Relaxed crystal structures

Zr2Nb (P4/nmm), relaxed in r2SCAN:
{"group": "P4/nmm", "origin": 2, "cell": {"a": 3.349, "c": 11.507}, "sites": [["Zr", "2c", 0.25, 0.25, 0.0915], ["Zr", "2c", 0.25, 0.25, 0.7238], ["Nb", "2c", 0.25, 0.25, 0.4371]]}

Na2Li (P4/nmm), relaxed in r2SCAN:
{"group": "P4/nmm", "origin": 2, "cell": {"a": 3.677, "c": 14.215}, "sites": [["Na", "2c", 0.25, 0.25, 0.0969], ["Na", "2c", 0.25, 0.25, 0.7092], ["Li", "2c", 0.25, 0.25, 0.4444]]}

NaCa2 (P4/nmm), relaxed in r2SCAN:
{"group": "P4/nmm", "origin": 2, "cell": {"a": 3.98, "c": 15.547}, "sites": [["Na", "2c", 0.25, 0.25, 0.0715], ["Ca", "2c", 0.25, 0.25, 0.4123], ["Ca", "2c", 0.25, 0.25, 0.7629]]}

Mg2Tc (P4/nmm), relaxed in r2SCAN:
{"group": "P4/nmm", "origin": 2, "cell": {"a": 3.073, "c": 11.731}, "sites": [["Mg", "2c", 0.25, 0.25, 0.0961], ["Mg", "2c", 0.25, 0.25, 0.7111], ["Tc", "2c", 0.25, 0.25, 0.4432]]}

NaSr2 (P4/nmm), relaxed in r2SCAN:
{"group": "P4/nmm", "origin": 2, "cell": {"a": 4.348, "c": 15.935}, "sites": [["Na", "2c", 0.25, 0.25, 0.0574], ["Sr", "2c", 0.25, 0.25, 0.4058], ["Sr", "2c", 0.25, 0.25, 0.7828]]}

LiCa2 (P4/nmm), relaxed in r2SCAN:
{"group": "P4/nmm", "origin": 2, "cell": {"a": 3.889, "c": 14.226}, "sites": [["Li", "2c", 0.25, 0.25, 0.0476], ["Ca", "2c", 0.25, 0.25, 0.4003], ["Ca", "2c", 0.25, 0.25, 0.799]]}
